Relaxed structures: amorphous Ni40Fe36B17C7

A learned potential made each cell by melting and quenching, and DFT then relaxed it at 0 K.

A cell of the glass, with its volume free (B16C7Fe35Ni39), relaxed in r2SCAN:
97
Lattice="9.885 0 0 0 9.885 0 0 0 9.885" pbc="T T T"
Ni 8.29 4.435 0.006
Fe 5.798 4.839 0.005
Fe 3.263 4.048 0.339
Ni 1.133 1.679 0.532
Ni 8.466 8.178 0.526
Fe 2.514 9.72 0.636
Ni 8.295 0.639 0.928
Ni 6.918 2.821 1.153
Fe 3.692 1.969 1.327
C 5.019 3.496 1.254
Ni 4.046 6.424 1.279
B 0.465 7.596 1.383
B 6.887 9.274 1.519
B 9.802 4.59 1.583
Fe 6.247 7.376 1.622
Ni 1.558 5.831 1.742
Ni 9.292 2.614 1.887
Ni 0.409 9.488 1.934
Fe 4.612 9.694 1.891
Fe 8.51 6.234 2.039
B 8.155 4.18 2.153
Ni 1.623 3.417 2.291
Fe 6.23 4.955 2.424
Fe 2.626 8.07 2.436
C 4.574 7.837 2.544
Fe 3.641 4.511 2.731
Ni 6.766 0.844 2.844
Fe 2.004 1.156 2.808
Fe 5.315 2.713 2.986
Fe 8.117 8.495 2.966
C 4.022 1.357 3.215
Fe 9.05 0.891 3.449
Ni 0.475 7.579 3.487
Ni 9.708 4.721 3.668
Fe 7.692 3.005 3.935
Fe 4.526 6.444 3.896
Ni 5.714 8.722 3.899
B 8.76 6.588 4.098
Ni 6.864 6.659 4.159
Fe 3.459 9.813 4.328
Ni 3.259 2.729 4.44
Fe 2.258 6.303 4.437
C 2.187 8.309 4.392
Ni 0.608 2.458 4.545
B 7.452 9.801 4.464
Ni 0.955 0.008 4.572
C 3.5 4.7 4.689
Fe 5.454 4.261 4.834
Fe 5.531 1.328 5
Ni 8.838 8.531 5.331
Ni 7.797 4.89 5.402
Fe 1.738 4.304 5.627
C 4.884 9.373 5.55
B 9.562 3.921 5.678
Fe 0.029 6.197 5.712
Fe 8.39 1.291 5.777
Ni 3.734 7.933 5.844
B 5.942 6.175 5.868
B 6.581 2.958 5.987
Ni 1.29 8.153 6.021
Fe 2.38 1.267 6.161
Ni 6.647 9.164 6.156
Fe 3.945 5.464 6.445
Ni 4.476 2.766 6.747
Ni 7.688 6.904 6.688
Ni 0.195 0.168 6.993
Ni 8.212 3.31 7.129
Fe 0.742 2.647 7.165
Fe 4.588 0.106 7.411
Fe 6.236 4.653 7.439
Fe 1.861 6.444 7.42
Ni 6.625 1.503 7.487
Ni 5.5 7.323 7.573
Fe 9.781 4.972 7.726
B 3.502 7.701 7.772
Ni 2.407 4.11 7.933
Ni 9.666 7.654 7.915
Ni 2.311 9.278 7.998
Fe 8.016 9.395 8.086
B 4.364 4.044 8.262
C 1.102 1.122 8.416
Ni 2.895 1.776 8.662
Fe 3.852 5.963 8.819
Fe 9.087 1.983 8.903
B 7.128 3.154 8.874
Fe 7.5 6.573 9.011
Ni 5.192 2.408 9.281
B 1.867 5.499 9.398
Fe 0.284 9.474 9.407
B 7.154 1.509 9.453
Ni 4.224 8.389 9.464
B 4.287 0.565 9.637
B 5.509 6.878 9.611
Ni 6.182 9.734 9.639
Ni 0.783 3.897 9.822
Ni 9.856 6.226 9.83
Ni 1.978 7.503 9.787

A cell of the glass, with its volume free (B18C7Fe37Ni41), relaxed in r2SCAN:
103
Lattice="10.0613 0 0 0 10.0613 0 0 0 10.0613" pbc="T T T"
Fe 2.229 9.945 0.155
Ni 0.054 8.721 0.26
Ni 0.16 5.535 0.433
Fe 2.519 5.663 0.528
B 4.357 9.793 0.697
C 1.768 1.628 0.782
Fe 6.276 2.852 0.843
Ni 1.504 3.449 0.781
Ni 7.38 5.119 0.756
Ni 8.046 9.887 0.846
Fe 8.971 3.369 0.892
Fe 9.979 1.238 1.21
Fe 3.673 1.676 1.235
Ni 3.196 8.023 1.263
Ni 5.745 8.455 1.32
Fe 3.828 4.005 1.57
Ni 4.8 6.203 1.647
Fe 8.38 7.485 1.563
Ni 5.964 0.746 1.706
C 1.393 8.989 1.761
B 5.853 4.584 2.098
Fe 0.924 7.151 2.058
Ni 9.171 5.452 2.547
Ni 1.812 0.673 2.647
Fe 7.98 1.529 2.694
Fe 1.661 4.964 2.726
B 3.079 6.514 2.686
Ni 9.732 9.297 2.798
Fe 0.357 2.998 2.881
Ni 7.485 3.837 2.89
Ni 4.28 9.732 2.939
Fe 6.814 6.412 3.033
Fe 5.19 2.723 3.091
Fe 7.067 9.177 3.074
C 3.666 1.431 3.171
Ni 2.264 8.433 3.65
B 9.902 1.158 3.672
Ni 4.674 7.476 3.724
Ni 4.731 5.07 3.843
Fe 2.987 3.117 3.915
B 9.87 4.506 4.146
Fe 5.873 0.916 4.506
Fe 0.304 6.739 4.464
Ni 8.262 7.721 4.48
B 1.409 4.275 4.642
Ni 2.618 6.17 4.646
Ni 8.807 2.722 4.72
Ni 8.201 5.229 4.797
Fe 8.384 0.13 4.923
Fe 3.14 0.762 4.875
B 3.879 8.886 4.917
Ni 0.806 10.053 4.903
Ni 6.372 3.503 5.103
C 4.43 3.666 5.093
Ni 1.047 2.302 5.279
Fe 6.045 8.813 5.25
B 7.367 1.839 5.658
Fe 6.382 6.538 5.654
Fe 2.678 3.993 6.244
Ni 0.082 4.389 6.246
Ni 9.795 8.52 6.244
Ni 2.29 8.76 6.238
C 7.125 4.842 6.322
B 7.807 8.622 6.347
Fe 4.572 2.124 6.353
C 3.022 5.874 6.408
Fe 4.269 7.302 6.402
Fe 4.999 4.768 6.801
Fe 8.687 6.453 6.832
Ni 1.272 6.571 6.831
Fe 9.415 1.291 6.91
Fe 4.515 9.767 6.853
Fe 6.799 0.57 7.097
Fe 2.308 1.225 7.102
Ni 7.718 3.195 7.088
B 1.122 2.949 7.28
Ni 6.418 8.07 7.719
Fe 6.96 5.36 8.147
B 0.038 7.794 8.137
B 2.773 9.377 8.108
Ni 0.819 9.645 8.12
Fe 3.251 5.771 8.223
B 5.133 6.519 8.232
Ni 8.493 9.199 8.327
Ni 5.839 2.583 8.471
Fe 3.319 3.263 8.482
B 0.226 6.093 8.49
Ni 1.329 4.48 8.562
Ni 9.1 4.358 8.658
Fe 4.023 0.959 8.887
Ni 0.81 1.993 9.03
Ni 1.895 7.59 9.071
Fe 4.312 8.506 9.072
Ni 8.113 1.714 9.161
B 7.39 3.608 9.291
Ni 8.597 6.871 9.272
Fe 6.174 0.055 9.388
B 9.602 0.437 9.379
Ni 5.034 4.713 9.613
Ni 6.223 6.869 9.835
B 7.348 8.402 9.772
C 4.548 2.795 9.917
B 4.201 6.655 9.867

A cell of the glass, with its volume free (B16C7Fe35Ni39), relaxed in r2SCAN:
97
Lattice="9.8927 0 0 0 9.8927 0 0 0 9.8927" pbc="T T T"
Fe 8.333 0.487 0.135
Fe 5.38 2.826 0.417
Fe 6.983 5.644 0.355
B 9.359 8.293 0.436
Ni 7.064 8.374 0.444
B 1.922 2.192 0.605
Ni 7.681 2.805 0.614
Fe 2.738 6.153 0.676
Ni 0.357 6.394 0.76
Fe 5.129 7.105 0.847
Fe 0.017 2.108 1.325
Ni 1.331 4.122 1.291
C 6.621 4.192 1.51
C 3.358 7.75 1.554
Fe 4.568 4.763 1.651
Ni 1.93 0.604 1.879
C 5.091 1.334 1.906
Ni 6.817 0.486 1.983
Fe 3.498 2.54 1.955
Fe 8.648 4.517 2.023
Ni 8.398 7.247 1.987
Fe 4.137 9.451 2.206
Ni 9.445 9.494 2.157
Fe 1.595 7.965 2.471
Fe 6.119 2.828 2.694
Fe 6.482 5.724 2.857
B 0.542 1.187 3.148
Ni 3.969 6.848 3.087
Fe 6.34 8.27 3.098
Fe 2.311 5.055 3.238
Ni 0.132 5.947 3.214
Fe 8.367 1.895 3.269
C 9.588 7.84 3.381
Ni 0.376 3.394 3.516
Ni 4.52 1.266 3.864
Fe 2.37 2.318 4.027
Fe 4.399 4.327 4.07
B 2.688 7.793 4.312
Fe 2.134 9.794 4.347
Ni 6.729 0.428 4.357
Ni 8.089 6.979 4.411
Ni 8.278 4.412 4.495
Fe 8.836 9.325 4.543
B 6.396 4.78 4.788
Ni 4.396 8.792 4.821
Ni 6.117 2.895 4.939
Fe 5.555 6.56 4.864
Ni 0.293 1.353 5.098
Fe 0.748 7.492 5.092
B 2.683 4.155 5.226
Ni 0.87 5.01 5.319
B 9.551 3.243 5.424
Fe 3.248 6.221 5.502
B 3.715 0.587 5.636
Ni 7.976 1.918 5.865
Ni 3.863 2.573 5.937
Ni 6.571 8.356 5.894
B 0.658 9.45 5.945
C 7.539 0.093 6.32
Ni 5.709 0.947 6.425
Ni 1.432 2.977 6.368
Fe 7.48 5.842 6.421
Fe 2.484 8.325 6.448
B 4.697 7.536 6.479
Ni 5.306 4.703 6.558
Fe 8.876 8.281 6.69
Ni 2.1 0.762 6.942
B 6.235 2.879 6.856
B 1.788 6.336 6.97
Ni 9.755 6.086 7.141
Ni 9.03 3.519 7.33
Fe 3.046 4.561 7.273
Fe 9.329 0.668 7.483
Ni 4.354 9.27 7.584
B 2.836 2.543 7.789
Ni 6.004 6.943 7.989
Ni 4.776 2.683 8.139
C 8.345 5.223 8.083
Ni 7.038 9.284 8.102
Fe 3.563 6.871 8.185
Fe 7.145 1.76 8.343
Ni 6.833 4.149 8.334
C 2.409 9.408 8.374
Fe 1.097 7.786 8.597
B 9.033 8.887 8.722
Ni 1.046 2.665 8.78
Ni 1.466 5.289 8.765
Ni 8.5 6.961 8.944
B 9.066 2.245 9.125
Ni 4.811 5.152 9.129
B 5.391 8.448 9.129
Ni 3.113 1.181 9.246
Fe 0.841 0.186 9.549
Ni 3.095 3.653 9.639
Fe 9.28 4.439 9.583
Fe 3.393 8.664 9.806
Fe 5.444 0.47 9.881

A cell of the glass, with its volume free (B18C7Fe37Ni41), relaxed in r2SCAN:
103
Lattice="10.0893 0 0 0 10.0893 0 0 0 10.0893" pbc="T T T"
Ni 4.219 9.262 0.064
Ni 8.619 5.579 0.182
C 9.915 8.146 0.177
Fe 7.058 3.795 0.397
Ni 1.765 2.963 0.457
Ni 9.79 0.159 0.584
Fe 8.081 8.278 0.692
Fe 4.014 1.417 1.011
Fe 1.599 8.4 1.078
Ni 3.933 3.813 1.195
Fe 5.576 7.522 1.173
Fe 1.888 5.422 1.429
Ni 5.994 9.955 1.358
B 8.03 0.046 1.542
B 0.392 1.971 1.49
B 4.189 5.863 1.469
Ni 1.924 0.683 1.712
Ni 9.956 6.844 1.7
Ni 9.85 4.171 1.83
C 7.991 4.934 1.811
Fe 8.515 2.088 1.981
Fe 6.138 2.292 1.99
B 3.162 7.082 2.111
Fe 5.894 5.003 2.27
B 7.168 8.797 2.441
Fe 7.588 6.729 2.524
Ni 3.49 8.972 2.638
Fe 1.941 2.867 2.874
B 1.531 9.376 3.091
Fe 3.353 5.046 3.25
Fe 9.23 8.686 3.21
Ni 0.137 0.965 3.331
Ni 7.512 0.48 3.395
Ni 4.228 2.777 3.404
Fe 7.866 4.029 3.431
Ni 1.596 7.288 3.375
Fe 5.079 0.498 3.46
C 6.005 3.546 3.51
Ni 4.784 6.958 3.454
B 9.867 3.068 3.604
Ni 1.129 4.754 4.011
Ni 9.444 6.353 4.091
Fe 2.669 0.859 4.228
Ni 6.671 8.569 4.338
B 4.7 8.772 4.282
Ni 8.613 2.045 4.813
Fe 6.316 2.152 4.776
Ni 7.03 6.203 4.754
Fe 5.208 4.72 4.88
Ni 0.809 9.353 4.884
B 8.484 7.775 5.08
B 4.276 1.838 5.172
Fe 2.914 8.395 5.158
Ni 0.962 2.383 5.272
Ni 3.078 6.008 5.341
Ni 3.133 3.539 5.431
Fe 9.36 4.228 5.385
Fe 8.663 9.893 5.527
Ni 4.838 0.007 5.825
Fe 4.963 7.441 5.932
Ni 7.178 4.088 6.227
Fe 8.586 6.154 6.529
Ni 1.403 4.859 6.574
B 6.344 5.979 6.632
Fe 9.994 8.041 6.643
C 1.671 8.777 6.624
C 0.272 3.378 6.763
Fe 7.202 8.111 6.791
Fe 3.117 1.544 6.937
Fe 5.248 2.609 6.895
Ni 1.027 0.423 6.959
Ni 6.914 0.677 6.959
Ni 9.2 1.954 7.138
Ni 4.657 4.996 7.291
Fe 2.339 6.997 7.435
B 5.457 9.155 7.459
B 0.321 6.266 7.579
Fe 3.334 9.181 7.664
Ni 1.331 2.687 8.116
Fe 9.458 4.51 8.126
Fe 7.325 2.703 8.248
Fe 8.749 9.925 8.229
Ni 5.219 7.27 8.307
Ni 7.057 5.31 8.371
C 3.733 6.075 8.515
Ni 5.101 0.819 8.623
Fe 8.72 7.373 8.658
B 0.396 1.021 8.818
B 5.604 3.773 8.774
Fe 0.832 8.903 8.78
Fe 2.374 4.797 8.916
Ni 3.802 2.862 8.98
Fe 6.623 9.033 9.138
Ni 2.364 0.75 9.29
Ni 0.733 6.445 9.532
C 2.582 8.874 9.481
B 6.85 6.828 9.715
Ni 9.497 2.539 9.789
Ni 5.108 5.425 9.839
B 5.635 2.338 9.906
Ni 7.374 1.162 10.023
B 0.435 4.428 9.986
Fe 3.211 7.044 10.057
